Relaxed structures: Cmcm HfSi2(010) on P4/mmm TiAlN2(001) [rock salt (100)]

5 cells of HfSi2(010) on 8 of TiAlN2(001), with [201] along [110]; the film is strained by +1.6% and +1.3% in the plane and −1.0% along its normal. The learned potential PET-MAD placed the film on the substrate, for up to three pairs of terminations. DFT then relaxed up to 6 Å on each side of the interface, with the rest of the substrate held and the rest of the film rigid, and the same atoms of each slab alone.

The interface (24 Al, 20 Hf, 48 N, 40 Si and 24 Ti atoms), relaxed in r2SCAN+rVV10:
156
Lattice="5.8468 5.8468 0 -5.8468 5.8468 0 0 0 38.4" pbc="T T F"
N 1.457 1.462 6.616
N -1.466 4.386 6.616
N 1.457 4.386 6.616
N 4.38 4.386 6.616
N -1.466 7.309 6.616
N 1.457 7.309 6.616
N 4.38 7.309 6.616
N 1.457 10.232 6.616
Al 0 0.003 6.703
Al -2.924 2.926 6.703
Al 0 2.926 6.703
Al 2.923 2.926 6.703
Al -2.924 5.849 6.703
Al 0 5.849 6.703
Al 2.923 5.849 6.703
Al 0 8.773 6.703
N -0.001 0 8.781
Ti -1.462 1.462 8.775
Ti 1.461 1.462 8.775
N -2.924 2.923 8.781
N -0.001 2.923 8.781
N 2.923 2.923 8.781
Ti -4.385 4.385 8.775
Ti -1.462 4.385 8.775
Ti 1.461 4.385 8.775
Ti 4.385 4.385 8.775
N -2.924 5.846 8.781
N -0.001 5.846 8.781
N 2.923 5.846 8.781
Ti -1.462 7.308 8.775
Ti 1.461 7.308 8.775
N -0.001 8.77 8.781
Al 0 0 10.859
N -1.462 1.462 10.859
N 1.462 1.462 10.859
Al -2.923 2.923 10.859
Al 0 2.923 10.859
Al 2.923 2.923 10.859
N -4.385 4.385 10.859
N -1.462 4.385 10.859
N 1.462 4.385 10.859
N 4.385 4.385 10.859
Al -2.923 5.847 10.859
Al 0 5.847 10.859
Al 2.923 5.847 10.859
N -1.462 7.308 10.859
N 1.462 7.308 10.859
Al 0 8.77 10.859
N 0.001 0.001 12.935
N -2.924 2.924 12.928
N 0 2.923 12.927
N 2.923 2.923 12.935
N -2.923 5.847 12.928
N 0.001 5.846 12.928
N 2.923 5.847 12.935
N 0.001 8.77 12.935
Ti -1.462 1.466 12.995
Ti 1.462 1.462 13.002
Ti -4.38 4.386 12.995
Ti -1.462 4.385 12.975
Ti 1.457 4.384 12.995
Ti 4.385 4.385 12.976
Ti -1.461 7.303 12.995
Ti 1.462 7.308 13.001
N -1.464 1.47 15.047
N 1.462 1.462 15.047
N -4.377 4.386 15.046
N -1.461 4.385 15.015
N 1.454 4.383 15.046
N 4.385 4.385 15.012
N -1.46 7.3 15.047
N 1.462 7.308 15.049
Al -0.037 2.948 15.184
Al -2.898 2.961 15.184
Al 2.942 2.951 15.16
Al -2.886 5.822 15.184
Al -0.024 5.809 15.184
Al 2.952 5.827 15.16
Al -0.028 8.79 15.16
Al -0.018 11.665 15.16
N -0.022 2.896 17.113
N 2.906 2.942 17.072
N -5.828 5.828 17.072
N 0.028 5.825 17.112
N -2.9 5.874 17.113
N 2.944 5.864 17.073
N -0.02 8.752 17.073
N 2.896 8.792 17.112
Ti 1.462 1.461 17.238
Ti 1.462 7.308 17.234
Ti -4.389 4.393 17.461
Ti 1.466 4.377 17.461
Ti -1.453 7.313 17.458
Ti 4.378 7.303 17.458
Ti 4.385 4.385 17.69
Ti -1.461 4.385 17.8
Si -1.977 2.613 19.896
Si 0.309 3.863 19.897
Si -3.231 4.905 19.897
Si 2.616 4.888 19.887
Si -0.944 6.155 19.896
Si 4.89 6.155 19.887
Si -4.384 7.308 19.862
Si 1.462 7.308 19.865
Si -1.964 8.46 19.887
Si 0.309 9.725 19.888
Hf -0.27 2.048 21.993
Hf 0.874 5.576 21.994
Hf -2.651 6.72 21.993
Hf 2.052 9.039 21.994
Hf -1.461 10.231 22.027
Si 2.049 3.222 22.737
Si -1.46 4.384 22.714
Si -4.97 5.546 22.737
Si 3.224 6.721 22.733
Si -0.298 7.894 22.733
Si 0.29 3.803 24.283
Si -3.211 4.966 24.283
Si 4.971 6.14 24.296
Si 1.463 7.308 24.287
Si -2.046 8.475 24.296
Hf -2.045 2.63 25.012
Hf 2.632 4.969 25.012
Hf -0.876 6.138 25.012
Hf -4.384 7.308 25.012
Hf 0.293 9.646 25.012
Si -0.29 2.044 27.097
Si 2.049 3.215 27.102
Si -1.459 4.384 27.102
Si -4.967 5.553 27.102
Si 0.88 5.552 27.097
Si -2.628 6.722 27.097
Si 3.218 6.723 27.102
Si -0.29 7.892 27.102
Si 2.049 9.06 27.097
Si -1.459 10.23 27.097
Hf 0.292 3.796 29.16
Hf -3.216 4.965 29.16
Hf 4.969 6.134 29.16
Hf 1.461 7.304 29.16
Hf -2.047 8.473 29.16
Si -2.047 2.626 29.965
Si 2.631 4.965 29.965
Si -0.877 6.134 29.965
Si -4.385 7.303 29.965
Si 0.292 9.642 29.965
Si -0.296 2.043 31.755
Si 4.382 4.382 31.755
Si 0.874 5.551 31.755
Si -2.635 6.721 31.755
Si 2.043 9.059 31.755
Hf 2.044 3.214 31.938
Hf -1.464 4.383 31.938
Hf -4.972 5.553 31.938
Hf 3.213 6.722 31.938
Hf -0.295 7.891 31.938

The strained slab of Cmcm HfSi2(010) alone (20 Hf and 40 Si atoms), relaxed in r2SCAN+rVV10:
60
Lattice="5.8468 5.8468 0 -5.8468 5.8468 0 0 0 25.6" pbc="T T F"
Si -2.033 2.626 6.746
Si 2.638 4.966 6.748
Si -0.87 6.134 6.749
Si -4.376 7.301 6.749
Si 0.297 9.643 6.745
Si 0.302 3.793 6.772
Si -3.207 4.97 6.77
Si 4.977 6.135 6.772
Si 1.471 7.301 6.769
Si -2.04 8.475 6.772
Hf -0.284 2.041 8.929
Hf 0.885 5.548 8.928
Hf -2.623 6.719 8.93
Hf 2.055 9.057 8.925
Hf -1.454 10.226 8.928
Si 2.054 3.21 9.552
Si -1.454 4.379 9.552
Si -4.962 5.549 9.551
Si 3.224 6.718 9.551
Si -0.284 7.888 9.55
Si 0.3 3.795 11.134
Si -3.208 4.964 11.134
Si 4.978 6.133 11.134
Si 1.47 7.303 11.133
Si -2.038 8.472 11.134
Hf -2.038 2.625 11.872
Hf 2.639 4.964 11.872
Hf -0.869 6.133 11.872
Hf -4.377 7.303 11.872
Hf 0.301 9.642 11.872
Si -0.283 2.039 13.957
Si 2.056 3.21 13.962
Si -1.452 4.379 13.962
Si -4.96 5.549 13.962
Si 0.887 5.548 13.957
Si -2.621 6.717 13.957
Si 3.225 6.718 13.962
Si -0.283 7.887 13.962
Si 2.056 9.056 13.957
Si -1.452 10.225 13.957
Hf 0.299 3.791 16.02
Hf -3.209 4.96 16.02
Hf 4.976 6.13 16.02
Hf 1.468 7.299 16.02
Hf -2.04 8.468 16.02
Si -2.04 2.621 16.824
Si 2.638 4.96 16.824
Si -0.87 6.129 16.824
Si -4.378 7.298 16.824
Si 0.299 9.637 16.824
Si -0.289 2.039 18.614
Si 0.881 5.547 18.614
Si -2.628 6.716 18.614
Si 2.05 9.055 18.614
Si -1.458 10.224 18.614
Hf 2.051 3.209 18.797
Hf -1.457 4.378 18.797
Hf -4.965 5.548 18.797
Hf 3.22 6.717 18.797
Hf -0.288 7.887 18.797

The interface (24 Al, 20 Hf, 48 N, 40 Si and 24 Ti atoms), relaxed in r2SCAN+rVV10:
156
Lattice="5.8468 5.8468 0 -5.8468 5.8468 0 0 0 38.4" pbc="T T F"
N 1.457 1.462 6.685
N -1.466 4.386 6.685
N 1.457 4.386 6.685
N 4.38 4.386 6.685
N -1.466 7.309 6.685
N 1.457 7.309 6.685
N 4.38 7.309 6.685
N 1.457 10.232 6.685
Al 0 0.003 6.772
Al -2.924 2.926 6.772
Al 0 2.926 6.772
Al 2.923 2.926 6.772
Al -2.924 5.849 6.772
Al 0 5.849 6.772
Al 2.923 5.849 6.772
Al 0 8.773 6.772
N -0.001 0 8.85
Ti -1.462 1.462 8.844
Ti 1.461 1.462 8.844
N -2.924 2.923 8.85
N -0.001 2.923 8.85
N 2.923 2.923 8.85
Ti -4.385 4.385 8.844
Ti -1.462 4.385 8.844
Ti 1.461 4.385 8.844
Ti 4.385 4.385 8.844
N -2.924 5.846 8.85
N -0.001 5.846 8.85
N 2.923 5.846 8.85
Ti -1.462 7.308 8.844
Ti 1.461 7.308 8.844
N -0.001 8.77 8.85
Al 0 0 10.928
N -1.462 1.462 10.928
N 1.462 1.462 10.928
Al -2.923 2.923 10.928
Al 0 2.923 10.928
Al 2.923 2.923 10.928
N -4.385 4.385 10.928
N -1.462 4.385 10.928
N 1.462 4.385 10.928
N 4.385 4.385 10.928
Al -2.923 5.847 10.928
Al 0 5.847 10.928
Al 2.923 5.847 10.928
N -1.462 7.308 10.928
N 1.462 7.308 10.928
Al 0 8.77 10.928
N -2.922 8.77 12.943
Ti -1.444 1.454 13.05
Ti 1.477 1.486 13.049
N -2.922 2.923 13.008
N 0.008 2.929 13.017
N -5.846 5.846 13.027
N 0.001 5.846 13.03
N 2.93 5.84 13.02
N -2.928 5.853 13.019
N -0.005 8.764 13.017
Ti -1.474 10.206 13.049
Ti 1.447 10.239 13.05
Ti -1.453 4.4 13.052
Ti 1.488 4.37 13.05
Ti -1.485 7.323 13.05
Ti 1.456 7.292 13.052
N -1.455 1.455 15.093
Al -2.921 2.923 15.072
N -4.386 4.39 15.094
N -1.451 4.385 15.094
N 1.455 7.308 15.094
N 1.481 1.508 15.162
Al 0.099 2.959 15.244
N 1.513 4.364 15.169
Al 2.97 5.748 15.237
Al -5.844 5.846 15.153
Al 0.002 5.846 15.152
Al -2.965 5.943 15.238
N -1.508 7.327 15.169
Al -0.094 8.732 15.244
N -1.477 10.184 15.163
Al -2.921 8.769 15.448
N -2.92 2.922 16.979
N -5.844 5.845 17.035
N 0.003 5.845 17.033
Ti -1.39 1.509 17.187
Ti -1.514 4.459 17.188
Ti 1.52 7.232 17.188
Ti 1.396 10.182 17.188
N -0.001 3.013 17.288
N -3.013 5.839 17.285
N 3.019 5.851 17.282
N 0.008 8.678 17.287
N -2.92 8.768 17.437
Ti 1.481 4.482 17.625
Ti -1.473 7.209 17.627
Ti 1.348 1.461 17.679
Ti -1.342 10.229 17.677
Si -2.918 2.921 18.89
Hf -0.514 3.816 19.687
Hf -3.816 5.281 19.726
Hf 3.833 6.409 19.728
Hf 0.528 7.872 19.689
Hf -2.916 8.768 19.788
Si 0.594 1.558 20.295
Si 1.606 5.264 20.251
Si -1.591 6.424 20.253
Si -0.578 10.13 20.293
Si -1.263 2.306 21.729
Si 1.28 9.383 21.729
Si 3.464 4.68 21.862
Si 0.009 5.844 21.901
Si -3.446 7.009 21.862
Hf 1.142 3.483 22.614
Hf -2.3 4.684 22.643
Hf -5.838 5.844 22.616
Hf 2.318 7.005 22.644
Hf -1.125 8.206 22.614
Si 0.594 1.752 24.709
Si -2.914 2.921 24.709
Si -0.575 4.09 24.704
Si -4.083 5.259 24.704
Si 1.763 5.26 24.709
Si -1.745 6.429 24.709
Si 4.102 6.428 24.704
Si 0.594 7.598 24.704
Si -2.914 8.767 24.704
Si -0.576 9.938 24.709
Hf -1.163 2.336 26.796
Hf 3.515 4.674 26.796
Hf 0.007 5.844 26.796
Hf -3.501 7.013 26.796
Hf 1.176 9.352 26.796
Si 1.177 3.505 27.538
Si -2.332 4.675 27.538
Si -5.84 5.844 27.538
Si 2.346 7.013 27.538
Si -1.162 8.183 27.538
Si -0.578 4.089 29.107
Si -4.086 5.258 29.107
Si 4.1 6.428 29.107
Si 0.592 7.597 29.107
Si -2.916 8.766 29.107
Hf 0.591 1.75 29.736
Hf -2.917 2.919 29.736
Hf 1.76 5.258 29.736
Hf -1.748 6.428 29.736
Hf -0.578 9.935 29.736
Si -1.165 2.338 31.867
Si 1.183 3.506 31.865
Si -2.325 4.675 31.865
Si 3.513 4.677 31.867
Si -5.833 5.844 31.865
Si 0.004 5.846 31.867
Si -3.504 7.016 31.867
Si 2.352 7.013 31.865
Si -1.156 8.183 31.865
Si 1.174 9.354 31.867

The strained slab of Cmcm HfSi2(010) alone (20 Hf and 40 Si atoms), relaxed in r2SCAN+rVV10:
60
Lattice="5.8468 5.8468 0 -5.8468 5.8468 0 0 0 26.88" pbc="T T F"
Si -2.887 2.915 6.904
Hf -0.677 4.013 7.9
Hf -3.975 5.139 7.913
Hf 4.048 6.538 7.913
Hf 0.75 7.665 7.9
Hf -2.887 8.762 7.994
Si 1.753 5.25 8.307
Si -1.68 6.428 8.304
Si 0.625 1.713 8.368
Si -0.553 9.965 8.366
Si -1.208 2.34 9.917
Si 1.28 9.338 9.917
Si 3.522 4.671 9.982
Si 0.036 5.839 9.954
Si -3.45 7.007 9.982
Hf 1.181 3.498 10.765
Hf -2.282 4.707 10.792
Hf -5.81 5.839 10.768
Hf 2.354 6.971 10.792
Hf -1.108 8.18 10.765
Si -0.548 4.085 12.849
Si -4.056 5.254 12.849
Si 4.13 6.423 12.849
Si 0.622 7.593 12.849
Si -2.886 8.762 12.849
Si 0.621 1.747 12.855
Si -2.887 2.916 12.855
Si 1.791 5.255 12.855
Si -1.717 6.424 12.855
Si -0.548 9.932 12.855
Hf -1.135 2.331 14.941
Hf 3.542 4.669 14.941
Hf 0.034 5.839 14.941
Hf -3.474 7.008 14.941
Hf 1.204 9.347 14.941
Si 1.204 3.5 15.683
Si -2.304 4.669 15.683
Si -5.812 5.839 15.683
Si 2.373 7.008 15.683
Si -1.135 8.178 15.683
Si -0.55 4.084 17.253
Si -4.058 5.253 17.253
Si 4.127 6.422 17.253
Si 0.619 7.592 17.253
Si -2.889 8.761 17.253
Hf 0.618 1.745 17.882
Hf -2.89 2.914 17.882
Hf 1.788 5.253 17.882
Hf -1.72 6.422 17.882
Hf -0.551 9.93 17.882
Si -1.137 2.333 20.012
Si 1.21 3.5 20.011
Si -2.298 4.67 20.011
Si 3.54 4.672 20.012
Si -5.806 5.839 20.011
Si 0.032 5.841 20.012
Si -3.476 7.011 20.012
Si 2.38 7.008 20.011
Si -1.129 8.178 20.011
Si 1.201 9.349 20.012

The interface (24 Al, 20 Hf, 48 N, 40 Si and 24 Ti atoms), relaxed in r2SCAN+rVV10:
156
Lattice="5.8468 5.8468 0 -5.8468 5.8468 0 0 0 40.32" pbc="T T F"
N 1.457 1.462 7.418
N -1.466 4.386 7.418
N 1.457 4.386 7.418
N 4.38 4.386 7.418
N -1.466 7.309 7.418
N 1.457 7.309 7.418
N 4.38 7.309 7.418
N 1.457 10.232 7.418
Al 0 0.003 7.504
Al -2.924 2.926 7.504
Al 0 2.926 7.504
Al 2.923 2.926 7.504
Al -2.924 5.849 7.504
Al 0 5.849 7.504
Al 2.923 5.849 7.504
Al 0 8.773 7.504
N -0.001 0 9.582
Ti -1.462 1.462 9.576
Ti 1.461 1.462 9.576
N -2.924 2.923 9.582
N -0.001 2.923 9.582
N 2.923 2.923 9.582
Ti -4.385 4.385 9.576
Ti -1.462 4.385 9.576
Ti 1.461 4.385 9.576
Ti 4.385 4.385 9.576
N -2.924 5.846 9.582
N -0.001 5.846 9.582
N 2.923 5.846 9.582
Ti -1.462 7.308 9.576
Ti 1.461 7.308 9.576
N -0.001 8.77 9.582
Al 0 0 11.661
N -1.462 1.462 11.661
N 1.462 1.462 11.661
Al -2.923 2.923 11.661
Al 0 2.923 11.661
Al 2.923 2.923 11.661
N -4.385 4.385 11.661
N -1.462 4.385 11.661
N 1.462 4.385 11.661
N 4.385 4.385 11.661
Al -2.923 5.847 11.661
Al 0 5.847 11.661
Al 2.923 5.847 11.661
N -1.462 7.308 11.661
N 1.462 7.308 11.661
Al 0 8.77 11.661
N -2.924 2.923 13.728
N 0.001 2.921 13.736
N 2.923 2.923 13.714
N -2.921 5.848 13.737
N 2.92 5.846 13.737
N -0.001 8.773 13.736
N 0 0 13.758
Ti -4.382 4.383 13.789
Ti -1.463 4.382 13.789
Ti 1.464 4.377 13.784
Ti 4.377 4.383 13.784
N 0 5.847 13.758
Ti -4.377 7.311 13.783
Ti -1.464 7.317 13.783
Ti 1.463 7.312 13.789
Ti 4.382 7.31 13.789
N -4.361 4.386 15.848
N -1.461 4.36 15.849
N 1.475 4.367 15.85
N 4.366 4.371 15.85
N -4.367 7.322 15.85
N -1.476 7.327 15.85
N 1.461 7.333 15.849
N 4.36 7.309 15.848
Al 0 0 15.91
Al 0.022 2.915 15.939
Al 0 5.847 15.91
Al 2.915 5.825 15.939
Al -2.916 5.868 15.939
Al -0.022 8.778 15.939
Al -2.924 2.924 15.957
Al 2.923 2.923 16.005
N 0 0 17.801
N 0 5.847 17.802
N 0.022 2.889 17.87
N 2.888 5.825 17.868
N -2.889 5.869 17.868
N -0.023 8.805 17.869
N -2.924 2.924 17.996
N 2.923 2.924 17.995
Ti -1.419 1.509 18.12
Ti -1.509 4.428 18.118
Ti 1.508 7.266 18.119
Ti 1.418 10.185 18.121
Ti 1.334 4.359 18.208
Ti 4.357 4.513 18.208
Ti -4.358 7.181 18.209
Ti -1.335 7.335 18.208
Si 2.922 2.924 19.933
Si -0.529 4.226 20.43
Si -4.228 5.32 20.428
Si 4.224 6.374 20.428
Si 0.525 7.467 20.43
Hf 2.921 8.77 20.959
Hf 0.591 1.808 21.176
Hf 1.808 5.253 21.176
Hf -1.812 6.44 21.176
Hf -0.595 9.886 21.176
Si -1.187 2.346 23.185
Si 1.184 3.53 23.221
Si -2.348 4.66 23.187
Si 3.527 4.659 23.22
Si -0.002 5.847 23.207
Si 5.844 5.847 23.21
Si -3.531 7.035 23.22
Si 2.343 7.034 23.187
Si -1.188 8.163 23.221
Si 1.182 9.348 23.185
Hf 2.921 2.924 25.309
Hf -0.587 4.093 25.309
Hf -4.095 5.262 25.309
Hf 4.091 6.431 25.309
Hf 0.583 7.601 25.309
Si 0.583 1.754 26.051
Si 1.752 5.262 26.051
Si -1.756 6.432 26.051
Si 2.921 8.77 26.051
Si -0.586 9.94 26.051
Si -1.17 2.34 27.594
Si 3.507 4.679 27.594
Si -0.001 5.848 27.594
Si -3.509 7.018 27.594
Si 1.168 9.356 27.594
Hf -0.001 0.001 28.334
Hf 1.168 3.509 28.334
Hf -2.34 4.679 28.334
Hf 2.338 7.018 28.334
Hf -1.171 8.187 28.334
Si 0.581 1.759 30.438
Si -2.927 2.928 30.438
Si 2.923 2.927 30.437
Si -0.585 4.097 30.437
Si -4.093 5.266 30.437
Si 1.751 5.267 30.438
Si -1.757 6.436 30.438
Si 4.092 6.435 30.437
Si 0.584 7.605 30.437
Si -0.588 9.944 30.438
Hf -1.174 2.339 32.495
Hf 3.503 4.678 32.495
Hf -0.004 5.847 32.495
Hf -3.513 7.017 32.495
Hf 1.165 9.355 32.495
Si 1.166 3.509 33.165
Si -2.342 4.678 33.165
Si 5.843 5.848 33.165
Si 2.335 7.017 33.165
Si -1.173 8.187 33.165

The strained slab of Cmcm HfSi2(010) alone (20 Hf and 40 Si atoms), relaxed in r2SCAN+rVV10:
60
Lattice="5.8468 5.8468 0 -5.8468 5.8468 0 0 0 25.92" pbc="T T F"
Si 2.92 2.924 6.753
Si -0.587 4.093 6.751
Si -4.096 5.262 6.752
Si 4.09 6.432 6.75
Si 0.582 7.601 6.751
Hf 0.582 1.754 7.293
Hf 1.751 5.263 7.293
Hf -1.757 6.431 7.293
Hf 2.921 8.77 7.293
Hf -0.587 9.94 7.293
Si -1.172 2.339 9.354
Si 1.167 3.508 9.361
Si -2.341 4.678 9.361
Si 3.505 4.678 9.354
Si -0.003 5.847 9.354
Si 5.844 5.847 9.361
Si -3.511 7.016 9.354
Si 2.336 7.016 9.361
Si -1.172 8.186 9.36
Si 1.166 9.355 9.354
Hf 2.921 2.924 11.45
Hf -0.587 4.093 11.45
Hf -4.096 5.262 11.45
Hf 4.09 6.431 11.45
Hf 0.582 7.601 11.45
Si 0.582 1.754 12.191
Si 1.751 5.262 12.191
Si -1.757 6.432 12.191
Si 2.921 8.77 12.191
Si -0.587 9.94 12.191
Si -1.171 2.34 13.734
Si 3.506 4.679 13.734
Si -0.002 5.848 13.734
Si -3.51 7.018 13.734
Si 1.168 9.356 13.734
Hf -0.002 0.001 14.474
Hf 1.168 3.509 14.474
Hf -2.341 4.679 14.474
Hf 2.337 7.018 14.474
Hf -1.171 8.187 14.474
Si 0.581 1.759 16.578
Si -2.927 2.928 16.578
Si 2.922 2.927 16.577
Si -0.586 4.097 16.577
Si -4.094 5.266 16.577
Si 1.75 5.267 16.578
Si -1.758 6.436 16.578
Si 4.091 6.435 16.577
Si 0.583 7.605 16.577
Si -0.589 9.944 16.578
Hf -1.175 2.339 18.635
Hf 3.503 4.678 18.635
Hf -0.005 5.847 18.635
Hf -3.513 7.017 18.635
Hf 1.164 9.355 18.635
Si 1.165 3.509 19.305
Si -2.343 4.678 19.305
Si 5.842 5.848 19.305
Si 2.334 7.017 19.305
Si -1.174 8.187 19.305
